Relaxed point defects in Mg3Hg2Se5 (Imm2)

Each is one defect in a periodic cell, named by the atoms that it adds and removes. Nearby atoms may have rearranged, and its site needn't be the most stable one. Unless it was free, the lattice is the bulk crystal's, which may come from another functional.

One Se vacancy (Hg12Mg18Se29), relaxed in r2SCAN+rVV10:
59
Lattice="-4.2734 0 11.9257 -6.4101 10.6496 2.9814 0 -21.2993 -5.9629" pbc="T T T"
Hg -1.043 -19.128 -3.891
Mg -2.2 -10.667 -2.97
Mg -2.146 -14.996 -2.94
Se -2.082 -17.167 -1.638
Se -2.125 -12.811 -1.58
Se -2.074 -8.514 -1.567
Mg -4.167 -17.049 -0.147
Hg -4.282 -12.918 -0.061
Mg -4.272 -4.227 -0.029
Mg -4.335 0.032 0.04
Mg -0.116 0.031 0.071
Hg -3.851 -8.52 0.32
Se -4.255 -2.133 1.435
Se -4.052 2.14 1.419
Se -4.279 -15.055 1.53
Se -4.308 -10.739 1.578
Se -4.295 -6.267 1.565
Mg -6.52 -10.627 2.936
Mg -6.52 -6.381 2.926
Hg -6.15 2.182 2.937
Mg -2.117 -6.351 2.976
Hg -6.391 -2.165 3.018
Mg -6.426 6.418 2.986
Hg -2.184 -2.043 3.205
Se -2.083 0.289 4.327
Se -6.47 -12.759 4.383
Se -6.41 -8.507 4.388
Se -6.486 8.549 4.434
Se -6.455 -4.372 4.547
Se -6.417 0.028 4.531
Se -6.404 4.351 4.514
Se -2.154 -4.337 4.555
Mg -4.178 0.06 5.813
Hg -4.316 -12.814 5.945
Hg -8.557 -8.491 5.929
Mg -4.383 -17.063 6.025
Hg -4.286 -8.488 6.009
Mg -8.588 -4.323 5.994
Mg -4.308 -4.265 5.962
Mg -8.545 -0.032 5.973
Se -4.248 -2.064 7.302
Se -8.584 2.136 7.348
Se -4.27 2.149 7.314
Se -8.55 -2.162 7.386
Se -4.292 -15.006 7.521
Se -4.329 -10.669 7.538
Se -4.324 -6.296 7.533
Se -8.657 -10.59 7.602
Se -8.647 -6.373 7.596
Hg -6.353 -2.102 8.926
Hg -6.401 2.178 8.881
Mg -6.41 6.378 8.945
Mg -6.462 -6.359 8.957
Se -6.411 -4.296 10.477
Se -6.459 0.049 10.513
Se -6.449 4.322 10.503
Mg -8.599 4.237 11.946
Hg -8.603 8.504 11.994
Se -8.56 6.317 13.49
